Relaxed point defects in Ga2TiO5 (Cmcm)

Each is one defect in a periodic cell, named by the atoms that it adds and removes. Nearby atoms may have rearranged, and its site needn't be the most stable one. Unless it was free, the lattice is the bulk crystal's, which may come from another functional.

One interstitial Ga atom (Ga21O50Ti10, charge +2, atomic moments summing to 0.9 μB), loosely relaxed in r2SCAN:
81
Lattice="0 -9.8094 0 0 0 10 -9.0428 -4.9047 0" pbc="T T T"
Ga -0.021 -8.471 0.544
Ga -7.265 -8.425 0.505
Ga -3.587 -8.424 0.514
Ga -1.789 -3.563 0.543
Ga -5.429 -3.581 0.564
O -9.042 -7.92 0.747
O -5.428 -7.944 0.701
O -7.249 -12.83 0.797
O -1.808 -7.92 0.75
O -3.606 -3.022 0.797
O -7.003 -10.239 1.246
O -9.039 -5.351 1.171
O -5.429 -5.375 1.159
O -1.815 -5.349 1.172
O -3.854 -10.239 1.25
O -5.429 -12.279 2.496
Ti -7.303 -11.741 2.496
Ga -5.426 -9.646 2.5
O -7.237 -7.36 2.501
O -3.615 -7.362 2.493
O -0.039 -7.35 2.5
Ti -5.427 -6.661 2.497
Ti -9.005 -6.635 2.498
Ti -1.848 -6.634 2.498
O -1.771 -2.442 2.497
Ti -3.551 -1.933 2.497
O -7.003 -10.24 3.747
O -3.857 -10.24 3.749
O -5.427 -5.377 3.838
O -1.819 -5.35 3.826
O 0 -0.446 3.825
O -7.249 -12.83 4.197
O -1.81 -7.92 4.246
O -3.608 -3.023 4.198
O -0.003 -3.015 4.249
O -5.424 -7.945 4.293
Ga -5.429 -3.582 4.43
Ga -0.022 -8.47 4.453
Ga -7.266 -8.422 4.484
Ga -3.586 -8.426 4.488
Ga -1.791 -3.564 4.456
Ga -7.212 -11.146 5.594
Ga -3.645 -11.149 5.597
Ga -5.426 -6.241 5.613
Ga -1.794 -6.243 5.594
Ga -0.019 -1.337 5.594
O -9.018 -11.691 5.71
O -5.429 -11.736 5.72
O -1.838 -1.883 5.71
O -7.244 -6.795 5.773
O -3.61 -6.797 5.775
O -9.038 -14.255 6.199
O -7.268 -9.362 6.18
O -3.581 -9.365 6.185
O -5.425 -4.448 6.194
O -1.814 -4.447 6.199
Ti -9.027 -12.945 7.498
O -7.224 -12.223 7.498
Ti -7.255 -8.035 7.496
Ti -3.598 -8.038 7.5
O -5.426 -7.367 7.497
O -1.784 -7.328 7.499
Ti -5.427 -3.147 7.498
Ti -1.827 -3.138 7.499
O -3.631 -2.415 7.498
O -0.029 -2.422 7.496
O -9.038 -14.255 8.797
O -7.269 -9.364 8.809
O -3.583 -9.364 8.816
O -5.426 -4.449 8.801
O -1.815 -4.447 8.798
O -7.245 -6.794 9.218
O -3.61 -6.796 9.224
O -9.018 -11.691 9.285
O -5.428 -11.735 9.276
O -1.836 -1.883 9.286
Ga -7.212 -11.147 9.399
Ga -3.644 -11.148 9.4
Ga -5.427 -6.241 9.384
Ga -1.794 -6.243 9.404
Ga -0.017 -1.336 9.402

One interstitial Ti atom (Ga20O50Ti11, charge +4), loosely relaxed in r2SCAN:
81
Lattice="0 -9.8094 0 0 0 10 -9.0428 -4.9047 0" pbc="T T T"
Ga -0.041 -8.47 0.523
Ga -7.281 -8.409 0.535
Ga -3.593 -8.4 0.541
Ga -1.788 -3.564 0.524
Ga -5.438 -3.546 0.513
O -1.823 -7.902 0.717
O -0.004 -2.997 0.72
O -7.242 -12.841 0.822
O -3.633 -3.029 0.821
O -5.44 -8.273 1.134
O -5.437 -5.385 1.097
O -1.812 -5.334 1.157
O -0.025 -0.43 1.157
O -7.041 -10.248 1.274
O -3.834 -10.244 1.277
O -5.436 -11.973 2.493
Ti -7.378 -11.782 2.494
Ti -5.435 -9.756 2.495
O -0.084 -7.377 2.494
O -3.623 -7.264 2.49
O -7.249 -7.25 2.5
Ti -9.014 -6.591 2.493
Ti -1.859 -6.592 2.491
Ti -5.438 -6.548 2.494
O -1.746 -2.48 2.493
Ti -3.495 -1.974 2.495
O -7.041 -10.247 3.711
O -3.833 -10.246 3.712
O -1.812 -5.334 3.826
O -0.03 -0.429 3.828
O -5.436 -8.275 3.853
O -5.434 -5.388 3.892
O -7.24 -12.845 4.162
O -3.632 -3.032 4.165
O -1.823 -7.902 4.268
O -0.003 -2.998 4.268
Ga -0.038 -8.469 4.462
Ga -7.279 -8.404 4.451
Ga -3.591 -8.404 4.451
Ga -1.786 -3.565 4.464
Ga -5.438 -3.548 4.476
Ga -7.238 -11.128 5.593
Ga -3.634 -11.129 5.588
Ga -1.83 -6.251 5.575
Ga 0.001 -1.344 5.577
O -9.031 -11.698 5.701
O -5.437 -11.69 5.708
O -7.172 -6.825 5.683
O -3.701 -6.826 5.68
Ga -5.436 -6.121 5.749
O -1.84 -1.89 5.7
O -9.002 -14.261 6.203
O -7.23 -9.343 6.157
O -3.64 -9.345 6.158
O -1.865 -4.454 6.204
O -5.434 -4.36 6.222
Ti -9.039 -12.939 7.492
O -7.246 -12.154 7.494
Ti -7.247 -8.06 7.494
Ti -3.627 -8.066 7.496
O -9.029 -7.32 7.493
O -5.436 -7.276 7.494
O -1.847 -7.322 7.49
Ti -1.835 -3.131 7.493
Ti -5.435 -3.004 7.494
O -3.626 -2.345 7.49
O -9.005 -14.261 8.781
O -7.233 -9.345 8.828
O -3.64 -9.345 8.833
O -1.867 -4.453 8.783
O -5.439 -4.358 8.766
Ga -5.438 -6.12 9.243
O -9.033 -11.699 9.283
O -5.437 -11.689 9.278
O -7.172 -6.826 9.305
O -3.703 -6.823 9.306
O -1.84 -1.889 9.286
Ga -7.24 -11.129 9.396
Ga -3.634 -11.129 9.402
Ga -1.832 -6.252 9.406
Ga -9.041 -6.249 9.406

One interstitial Ti atom (Ga20O50Ti11, charge +3, atomic moments summing to 0.9 μB), loosely relaxed in r2SCAN:
81
Lattice="0 -9.8094 0 0 0 10 -9.0428 -4.9047 0" pbc="T T T"
Ga -0.036 -8.465 0.536
Ga -7.275 -8.41 0.541
Ga -3.598 -8.406 0.547
Ga -5.437 -3.566 0.511
Ga -1.791 -3.561 0.535
O -1.821 -7.891 0.704
O -0.005 -2.984 0.702
O -7.233 -12.851 0.825
O -3.638 -3.044 0.827
O -5.438 -8.262 1.098
O -5.438 -5.403 1.103
O -7.131 -10.242 1.234
O -3.741 -10.242 1.237
O -1.794 -5.334 1.16
O -0.036 -0.428 1.161
O -5.433 -11.957 2.492
Ti -7.36 -11.75 2.493
Ti -5.438 -9.824 2.493
O -0.08 -7.4 2.496
O -7.264 -7.259 2.497
O -3.609 -7.264 2.49
Ti -9.03 -6.597 2.493
Ti -5.438 -6.596 2.494
Ti -1.842 -6.599 2.493
O -1.747 -2.501 2.493
Ti -3.507 -1.941 2.494
O -7.131 -10.239 3.75
O -3.743 -10.242 3.749
O -1.797 -5.333 3.825
O -0.039 -0.429 3.826
O -5.437 -8.262 3.889
O -5.437 -5.406 3.887
O -7.233 -12.854 4.16
O -3.639 -3.046 4.16
O -1.823 -7.892 4.282
O -0.007 -2.984 4.286
Ga -7.274 -8.406 4.443
Ga -3.599 -8.407 4.441
Ga -0.036 -8.466 4.454
Ga -5.437 -3.568 4.479
Ga -1.791 -3.561 4.456
Ga -7.243 -11.112 5.565
Ga -3.633 -11.116 5.567
Ga -1.827 -6.251 5.574
Ga -0.004 -1.344 5.578
O -9.028 -11.698 5.712
O -5.438 -11.687 5.704
O -7.178 -6.814 5.688
O -3.696 -6.816 5.686
Ga -5.437 -6.133 5.741
O -1.846 -1.888 5.713
O -9.003 -14.26 6.202
O -7.23 -9.336 6.173
O -3.642 -9.338 6.172
O -1.865 -4.452 6.203
O -5.435 -4.368 6.225
Ti -9.033 -12.934 7.493
O -7.242 -12.158 7.492
Ti -7.249 -8.054 7.493
Ti -3.625 -8.056 7.493
O -9.038 -7.316 7.494
O -5.436 -7.274 7.495
O -1.838 -7.317 7.491
Ti -1.841 -3.126 7.494
Ti -5.437 -3.003 7.494
O -3.633 -2.349 7.492
O -9.006 -14.259 8.786
O -7.231 -9.337 8.811
O -3.641 -9.337 8.815
O -1.868 -4.45 8.786
O -5.437 -4.366 8.764
O -9.029 -11.699 9.273
O -5.437 -11.687 9.282
O -7.178 -6.815 9.299
O -3.696 -6.815 9.301
Ga -5.437 -6.131 9.251
O -1.845 -1.889 9.274
Ga -7.243 -11.115 9.416
Ga -3.631 -11.115 9.419
Ga -1.827 -6.25 9.409
Ga -0.004 -1.344 9.408

O in place of one Ga atom (Ga19O51Ti10, charge +1, atomic moments summing to 1.7 μB), loosely relaxed in r2SCAN:
80
Lattice="0 -9.8094 0 0 0 10 -9.0428 -4.9047 0" pbc="T T T"
Ga -5.347 -3.587 0.544
Ga -3.728 -8.499 0.62
Ga -7.305 -8.447 0.567
Ga -1.792 -3.598 0.586
O -7.14 -12.722 0.712
O -5.507 -7.916 0.715
O -3.559 -3.013 0.768
O -0.047 -2.929 0.815
O -0.373 -8.941 1.054
O -1.706 -5.446 1.103
O -0.389 -0.521 1.071
O -7.321 -10.25 1.159
O -3.667 -10.283 1.21
O -1.58 -8.431 1.21
O -5.441 -5.363 1.151
O -3.555 -7.359 2.269
O -5.418 -12.273 2.484
Ti -3.632 -11.577 2.539
Ti -7.245 -11.496 2.532
O -7.229 -7.333 2.5
Ti -5.394 -6.673 2.455
Ti -1.777 -6.566 2.564
O -1.835 -2.527 2.606
Ti -0.014 -1.882 2.634
O -9.031 -12.019 2.76
O -9.035 -5.328 3.704
O -3.621 -10.268 3.837
O -7.114 -10.204 3.823
O -5.366 -5.346 3.754
O -1.951 -5.305 3.838
O -7.215 -12.805 4.226
O -9.014 -7.957 4.241
O -5.351 -7.907 4.153
O -1.869 -7.881 4.26
O -3.663 -2.99 4.312
Ga -7.156 -8.435 4.446
Ga -0.008 -8.387 4.392
Ga -5.452 -3.551 4.388
Ga -3.607 -8.498 4.484
Ga -1.842 -3.518 4.454
Ga -5.403 -6.195 5.5
Ga -3.648 -11.176 5.604
Ga -7.243 -11.138 5.589
Ga -1.834 -6.255 5.625
Ga -9.007 -6.184 5.613
O -7.179 -6.793 5.702
O -0.001 -6.743 5.721
O -1.786 -1.865 5.711
O -5.459 -11.677 5.797
O -3.669 -6.792 5.802
O -9.033 -14.202 6.071
O -3.644 -9.38 6.225
O -7.175 -9.33 6.196
O -5.477 -4.438 6.153
O -1.822 -4.438 6.202
O -9.023 -7.307 7.432
O -1.864 -7.332 7.433
O -7.216 -12.26 7.537
Ti -3.614 -8.084 7.524
Ti -7.21 -8.045 7.515
Ti -0.001 -8.044 7.533
Ti -5.444 -3.158 7.476
Ti -1.831 -3.076 7.459
O -3.64 -2.41 7.468
O -5.4 -7.355 7.651
O -9.03 -14.305 8.625
O -7.286 -9.342 8.806
O -5.31 -4.486 8.785
O -1.87 -4.366 8.801
O -3.595 -9.379 8.861
O -0.064 -6.691 9.033
Ga -1.784 -6.15 9.245
O -1.814 -1.872 9.16
Ga -0.023 -1.311 9.229
O -5.444 -11.717 9.297
O -7.281 -6.768 9.262
Ga -7.324 -11.174 9.372
Ga -3.613 -11.172 9.447
O -3.49 -6.907 9.412
Ga -5.413 -6.288 9.397

O in place of one Ga atom (Ga19O51Ti10, charge +3), loosely relaxed in r2SCAN:
80
Lattice="0 -9.8094 0 0 0 10 -9.0428 -4.9047 0" pbc="T T T"
O -9.01 -13.866 0.299
Ga -3.641 -8.468 0.603
Ga -7.219 -8.442 0.625
Ga -5.398 -3.56 0.602
Ga -1.816 -3.533 0.633
O -7.202 -12.724 0.678
O -1.86 -7.801 0.734
O -3.614 -2.984 0.746
O -5.42 -7.886 0.751
O -9.04 -7.798 0.777
O -9.006 -5.183 0.961
O -7.336 -10.238 1.2
O -3.635 -10.248 1.202
O -5.422 -5.344 1.198
O -1.711 -5.322 1.223
O -5.458 -12.298 2.479
Ti -7.269 -11.566 2.483
Ti -3.643 -11.559 2.506
O -7.213 -7.357 2.483
O -3.588 -7.387 2.51
Ti -1.76 -6.672 2.496
Ti -5.4 -6.65 2.509
O -1.822 -2.424 2.462
O -9.029 -12.28 2.638
Ti 0.001 -1.947 2.703
O -7.176 -10.272 3.812
O -3.607 -10.265 3.816
O -5.442 -5.36 3.821
O -1.856 -5.369 3.821
O -0.001 -0.516 3.844
O -0.006 -3.191 4.109
O -5.411 -7.921 4.235
O -3.622 -3.02 4.216
O -7.242 -12.82 4.303
O -1.792 -7.92 4.297
Ga -9.038 -13.409 4.404
Ga -7.191 -8.493 4.449
Ga -3.609 -8.474 4.426
Ga -5.425 -3.57 4.426
Ga -1.852 -3.598 4.462
Ga -7.185 -11.169 5.56
Ga -3.592 -11.159 5.568
Ga -5.456 -6.262 5.583
Ga -1.863 -6.262 5.555
O -5.388 -11.728 5.725
O -7.287 -6.845 5.698
O -3.655 -6.816 5.736
O -1.769 -1.939 5.707
Ga -0.005 -1.265 5.732
O -0.003 -6.713 5.791
O -7.21 -9.382 6.2
O -3.609 -9.378 6.192
O -5.458 -4.473 6.196
O -1.848 -4.478 6.213
O -9.04 -14.211 6.287
Ti -0.012 -7.789 7.409
O -1.863 -7.353 7.449
O -7.189 -12.22 7.464
Ti -7.196 -8.082 7.502
Ti -3.632 -8.071 7.487
O -5.433 -7.333 7.491
Ti -5.429 -3.166 7.491
Ti -1.855 -3.177 7.515
O -3.629 -2.431 7.497
O -0.004 -2.433 7.524
O -7.212 -9.325 8.848
O -3.649 -9.34 8.832
O -5.392 -4.445 8.828
O -9.023 -14.227 8.949
O -1.822 -4.413 8.862
O -0.013 -6.642 8.985
O -7.209 -6.769 9.236
O -1.836 -1.843 9.226
O -5.446 -11.691 9.277
O -3.59 -6.769 9.26
Ga 0 -1.556 9.303
Ga -7.277 -11.138 9.427
Ga -3.635 -11.129 9.439
Ga -5.409 -6.237 9.428
Ga -1.773 -6.223 9.47

O in place of one Ga atom (Ga19O51Ti10, charge -1), loosely relaxed in r2SCAN:
80
Lattice="0 -9.8094 0 0 0 10 -9.0428 -4.9047 0" pbc="T T T"
Ga -7.207 -8.479 0.547
Ga -3.608 -8.464 0.529
Ga -5.421 -3.578 0.639
Ga -1.782 -3.487 0.59
O -5.411 -7.905 0.733
O -8.991 -7.819 0.734
O -3.608 -3.002 0.724
O -7.38 -13.026 0.846
O -1.928 -7.765 0.833
O -7.327 -10.311 1.12
O -8.467 -5.417 1.094
O -3.653 -10.249 1.167
O -5.381 -5.377 1.202
O -1.73 -5.264 1.229
O -8.56 -13.824 1.311
O -5.444 -12.276 2.39
O -1.795 -2.377 2.424
Ti -3.641 -11.556 2.462
Ti -7.266 -11.513 2.53
O -7.208 -7.49 2.536
Ti -9 -6.75 2.539
Ti -5.427 -6.683 2.534
Ti -1.811 -6.678 2.478
O -3.686 -7.348 2.612
O -9.041 -11.972 2.783
O -0.012 -0.44 3.69
O -3.66 -10.253 3.776
O -7.086 -10.241 3.827
O -5.488 -5.362 3.832
O -1.948 -5.343 3.84
O -7.185 -12.822 4.236
O -1.829 -7.943 4.202
O -3.636 -3.004 4.199
O -0.038 -3.049 4.193
O -5.454 -7.909 4.32
Ga -9.033 -13.308 4.374
Ga -7.246 -8.466 4.443
Ga -3.635 -8.441 4.398
Ga -5.42 -3.582 4.451
Ga -1.852 -3.591 4.464
Ga -3.631 -11.13 5.53
Ga -7.222 -11.177 5.605
Ga -5.451 -6.28 5.598
Ga -1.814 -6.267 5.566
Ga -0.045 -1.284 5.554
O -9.036 -11.672 5.699
O -7.307 -6.789 5.723
O -3.63 -6.786 5.736
O -1.834 -1.898 5.722
O -5.398 -11.714 5.769
O -9.023 -14.221 6.054
O -7.28 -9.365 6.19
O -3.646 -9.365 6.15
O -5.403 -4.474 6.209
O -1.829 -4.451 6.227
O -1.85 -7.457 7.348
O -5.446 -7.344 7.412
O -7.201 -12.26 7.462
Ti -3.617 -8.051 7.463
Ti -0.037 -8.061 7.526
Ti -7.244 -8.028 7.48
Ti -5.441 -3.174 7.523
Ti -1.827 -3.157 7.549
O -0.029 -2.451 7.519
O -3.647 -2.422 7.6
O -0.036 -9.409 8.62
O -3.686 -9.374 8.792
O -7.167 -9.333 8.792
O -5.449 -4.459 8.843
O -0.058 -6.604 8.929
O -1.849 -4.424 8.851
O -3.6 -6.762 9.147
O -7.194 -6.799 9.167
Ga -7.346 -11.144 9.319
Ga -9.005 -6.184 9.318
O -1.794 -1.838 9.298
O -5.552 -11.769 9.384
Ga -3.667 -11.178 9.408
Ga -5.403 -6.253 9.429
Ga -1.775 -6.258 9.544

O in place of one Ga atom (Ga19O51Ti10, charge -3), loosely relaxed in r2SCAN:
80
Lattice="0 -9.8094 0 0 0 10 -9.0428 -4.9047 0" pbc="T T T"
Ga -7.284 -8.478 0.541
Ga -3.791 -8.524 0.548
O -2.009 -7.967 0.494
Ga -5.457 -3.551 0.597
Ga -1.802 -3.589 0.571
O -5.51 -7.873 0.695
O -3.622 -3.024 0.69
O -7.165 -12.695 0.849
O -0.008 -3.117 0.812
O -3.703 -10.3 1.15
O -1.761 -5.428 1.1
O -7.229 -10.215 1.228
O -8.725 -5.497 1.228
O -5.417 -5.363 1.181
O -1.293 -8.452 1.641
O -3.671 -7.449 2.445
Ti -1.775 -6.768 2.403
Ti -7.225 -11.613 2.497
Ti -3.6 -11.592 2.493
Ti -9.002 -6.661 2.477
Ti -5.419 -6.662 2.51
O -1.818 -2.475 2.46
O -5.33 -12.353 2.582
O -7.183 -7.405 2.586
O -8.971 -11.897 2.925
O -6.973 -10.26 3.84
O -3.59 -10.269 3.788
O -5.376 -5.358 3.815
O -1.951 -5.396 3.785
O -0.031 -0.442 3.804
O -7.162 -12.862 4.273
O -9.037 -7.975 4.28
O -5.389 -7.889 4.303
O -1.845 -7.916 4.284
O -3.545 -3.003 4.288
Ga -9.029 -13.318 4.418
Ga -7.206 -8.488 4.4
Ga -3.614 -8.477 4.392
Ga -5.357 -3.557 4.422
Ga -1.775 -3.631 4.378
Ga -1.807 -6.26 5.517
Ga -7.202 -11.184 5.551
Ga -3.579 -11.141 5.566
Ga -5.418 -6.25 5.596
Ga -9.034 -6.213 5.55
O -9.038 -11.658 5.735
O -7.23 -6.778 5.729
O -5.361 -11.696 5.768
O -3.616 -6.765 5.814
O -1.792 -1.846 5.789
O -9.042 -14.223 6.113
O -7.21 -9.375 6.188
O -3.625 -9.344 6.163
O -5.339 -4.455 6.189
O -1.809 -4.452 6.177
O -7.185 -12.338 7.365
O -9.033 -7.428 7.417
Ti -9.023 -12.953 7.545
Ti -7.252 -8.081 7.497
Ti -3.631 -8.026 7.486
O -1.841 -7.382 7.501
O -5.455 -7.331 7.495
Ti -5.422 -3.122 7.497
Ti -1.776 -3.127 7.47
O -3.582 -2.403 7.545
O -9.038 -14.282 8.661
O -7.185 -9.371 8.815
O -3.719 -9.377 8.779
O -5.469 -4.441 8.822
O -1.87 -4.42 8.791
O -9.008 -11.499 8.959
O -5.455 -11.681 9.181
O -7.29 -6.791 9.2
O -3.643 -6.76 9.179
Ga -1.77 -6.251 9.302
O -1.741 -1.854 9.278
Ga -3.61 -11.192 9.368
Ga -5.464 -6.239 9.385
Ga -7.277 -11.204 9.549
Ga -9.025 -6.079 9.504

O in place of one Ga atom (Ga19O51Ti10, charge +2, atomic moments summing to 2.6 μB), loosely relaxed in r2SCAN:
80
Lattice="0 -9.8094 0 0 0 10 -9.0428 -4.9047 0" pbc="T T T"
Ga -7.302 -8.45 0.559
Ga -3.744 -8.504 0.625
Ga -5.341 -3.605 0.562
Ga -1.788 -3.584 0.6
O -7.139 -12.741 0.706
O -5.517 -7.919 0.724
O -3.567 -3.022 0.761
O -0.031 -2.892 0.797
O -0.377 -8.902 0.987
O -0.34 -0.456 1.029
O -1.694 -5.444 1.11
O -7.343 -10.252 1.161
O -3.691 -10.289 1.209
O -1.6 -8.419 1.198
O -5.428 -5.375 1.156
O -3.553 -7.374 2.292
O -5.425 -12.281 2.494
Ti -3.64 -11.576 2.537
Ti -7.244 -11.508 2.515
O -7.239 -7.316 2.524
Ti -5.393 -6.671 2.471
Ti -1.772 -6.58 2.549
O -1.823 -2.517 2.566
Ti -0.012 -1.868 2.642
O -9.024 -12.056 2.749
O -3.604 -10.263 3.835
O -7.13 -10.207 3.811
O -5.379 -5.341 3.764
O -1.927 -5.313 3.829
O -0.008 -0.412 3.755
O -9.024 -7.937 4.237
O -5.36 -7.906 4.164
O -7.219 -12.8 4.271
O -1.854 -7.881 4.292
O -3.647 -2.988 4.291
Ga -7.162 -8.431 4.439
Ga -0.009 -8.394 4.371
Ga -5.439 -3.547 4.4
Ga -1.843 -3.524 4.449
Ga -3.608 -8.493 4.473
Ga -5.411 -6.194 5.514
Ga -3.634 -11.164 5.596
Ga -7.206 -11.13 5.553
Ga -9.015 -6.206 5.618
Ga -1.871 -6.238 5.605
O -7.189 -6.798 5.716
O -1.792 -1.872 5.727
O -5.431 -11.683 5.788
O -3.681 -6.798 5.797
O -0.002 -6.74 5.751
O -9.036 -14.223 6.172
O -3.625 -9.372 6.229
O -7.188 -9.337 6.188
O -5.46 -4.436 6.169
O -1.828 -4.438 6.196
Ti -9.04 -12.774 7.437
O -9.028 -7.313 7.449
O -1.863 -7.256 7.433
O -7.218 -12.204 7.51
Ti -7.208 -8.058 7.51
Ti -3.617 -8.081 7.528
Ti -5.433 -3.155 7.489
Ti -1.837 -3.093 7.467
O -3.641 -2.421 7.499
O -5.4 -7.374 7.653
O -0.028 -9.455 8.462
O -7.33 -9.359 8.807
O -5.324 -4.484 8.795
O -1.803 -4.382 8.808
O -3.584 -9.376 8.864
O -0.063 -6.818 9.097
O -7.265 -6.771 9.241
O -1.821 -1.884 9.183
Ga -0.02 -1.383 9.23
O -5.457 -11.719 9.3
Ga -1.786 -6.164 9.262
Ga -7.315 -11.172 9.399
Ga -3.624 -11.175 9.446
O -3.495 -6.913 9.417
Ga -5.406 -6.289 9.399

O in place of one Ga atom (Ga19O51Ti10, charge -2, atomic moments summing to 0.9 μB), loosely relaxed in r2SCAN:
80
Lattice="0 -9.8094 0 0 0 10 -9.0428 -4.9047 0" pbc="T T T"
Ga -3.611 -8.455 0.583
Ga -7.217 -8.403 0.574
Ga -5.43 -3.56 0.581
Ga -1.834 -3.503 0.576
O -5.385 -7.861 0.691
O -3.662 -2.957 0.697
O -7.088 -12.627 0.784
O -1.94 -7.739 0.806
O -0.006 -2.969 0.766
O -7.266 -10.17 1.207
O -3.654 -10.246 1.186
O -9.022 -5.509 1.16
O -5.396 -5.348 1.186
O -1.785 -5.266 1.223
O -8.962 -14.005 1.402
Ti -7.241 -11.574 2.459
Ti -3.638 -11.557 2.516
O -7.194 -7.418 2.472
Ti -5.413 -6.657 2.516
Ti -1.805 -6.676 2.47
O -1.854 -2.504 2.474
O -5.361 -12.287 2.601
O -3.686 -7.382 2.604
Ti -0.006 -1.992 2.605
O -0.001 -7.042 2.737
O -0.008 -0.548 3.747
O -7.048 -10.279 3.834
O -3.605 -10.261 3.819
O -5.45 -5.355 3.816
O -1.997 -5.375 3.844
O 0 -3.226 4.136
O -7.216 -12.869 4.185
O -1.826 -7.97 4.188
Ga -9.04 -13.357 4.325
O -5.453 -7.906 4.312
O -3.592 -3.002 4.314
Ga -3.636 -8.459 4.423
Ga -5.411 -3.552 4.419
Ga -7.213 -8.53 4.459
Ga -1.83 -3.623 4.465
Ga -7.234 -11.196 5.555
Ga -3.589 -11.17 5.592
Ga -5.459 -6.262 5.587
Ga -1.809 -6.296 5.559
Ga -0.002 -1.252 5.609
O -9.041 -11.674 5.681
O -5.413 -11.704 5.742
O -7.304 -6.822 5.707
O -3.639 -6.8 5.738
O -1.742 -1.917 5.708
O -9.034 -14.192 6.051
O -7.261 -9.387 6.22
O -3.636 -9.373 6.188
O -5.414 -4.467 6.182
O -1.778 -4.487 6.224
O -7.215 -12.312 7.389
O -1.832 -7.417 7.364
O -3.579 -2.433 7.437
Ti -7.239 -8.072 7.513
Ti -3.603 -8.014 7.481
Ti -0.002 -8.035 7.536
O -5.464 -7.327 7.456
Ti -1.806 -3.174 7.516
Ti -5.441 -3.109 7.48
O -0.002 -2.448 7.538
O -0.013 -9.412 8.608
O -7.195 -9.328 8.834
O -3.594 -9.313 8.821
O -5.44 -4.412 8.817
O -1.852 -4.425 8.842
O -0.009 -6.597 8.963
O -5.437 -11.591 9.076
O -3.593 -6.696 9.093
O -7.226 -6.762 9.258
O -1.825 -1.858 9.259
Ga -0.005 -1.283 9.306
Ga -3.643 -11.119 9.396
Ga -5.4 -6.222 9.39
Ga -7.283 -11.166 9.489
Ga -1.759 -6.262 9.524

O in place of one Ti atom (Ga20O51Ti9, charge +2, atomic moments summing to 1.7 μB), loosely relaxed in r2SCAN:
80
Lattice="0 -9.8094 0 0 0 10 -9.0428 -4.9047 0" pbc="T T T"
Ga -9.04 -13.213 0.548
Ga -7.222 -8.47 0.614
Ga -3.602 -8.472 0.571
Ga -5.44 -3.57 0.564
Ga -1.82 -3.572 0.611
O -0.003 -3.019 0.578
O -7.233 -12.835 0.769
O -5.407 -7.93 0.762
O -1.807 -7.926 0.757
O -3.633 -3.025 0.767
O -7.251 -10.274 1.168
O -3.586 -10.27 1.185
O -5.454 -5.366 1.18
O -1.793 -5.371 1.171
O -0.017 -0.394 1.354
O -5.438 -12.25 2.5
Ti -3.672 -11.552 2.501
Ti -7.239 -11.548 2.497
O -7.137 -7.616 2.497
O -3.601 -7.348 2.495
O -0.001 -7.345 2.498
Ti -5.367 -6.649 2.492
Ti -1.805 -6.641 2.501
O -1.9 -2.719 2.504
O 0 -1.107 2.5
O -0.004 -0.395 3.647
O -7.25 -10.275 3.828
O -3.587 -10.271 3.815
O -5.452 -5.365 3.806
O -1.794 -5.371 3.831
O -7.236 -12.833 4.231
O -5.408 -7.93 4.231
O -1.809 -7.93 4.236
O -3.632 -3.025 4.23
Ga -7.221 -8.473 4.382
Ga -3.602 -8.474 4.43
O -9.042 -7.923 4.42
Ga -5.44 -3.567 4.418
Ga -1.819 -3.57 4.393
Ga 0 -8.308 4.451
Ga -3.631 -11.155 5.594
Ga -7.226 -11.14 5.599
Ga -5.411 -6.251 5.579
Ga -1.82 -6.237 5.602
O -5.432 -11.712 5.747
O -7.213 -6.794 5.742
O -1.832 -1.888 5.747
Ga -0.002 -1.428 5.683
O -3.612 -6.81 5.753
O -0.001 -6.797 5.78
O -9.042 -14.3 6.089
O -3.631 -9.364 6.187
O -7.222 -9.348 6.185
O -5.415 -4.461 6.178
O -1.824 -4.446 6.189
Ti -9.038 -13.02 7.499
O -7.253 -12.296 7.496
Ti -7.199 -8.054 7.499
Ti -3.613 -8.072 7.501
O -1.784 -7.397 7.5
O -5.418 -7.348 7.499
Ti -5.432 -3.173 7.493
Ti -1.847 -3.151 7.5
O -3.632 -2.446 7.497
O -0.001 -2.416 7.499
O -3.632 -9.365 8.812
O -7.218 -9.348 8.812
O -5.415 -4.462 8.807
O -1.818 -4.445 8.812
O -9.039 -14.299 8.909
O -9.04 -11.701 9.218
O -5.432 -11.716 9.248
O -3.611 -6.806 9.242
O -1.832 -1.887 9.247
O -7.215 -6.795 9.257
Ga -0.002 -1.428 9.315
Ga -3.632 -11.155 9.409
Ga -7.224 -11.138 9.399
Ga -5.412 -6.252 9.403
Ga -1.817 -6.238 9.399
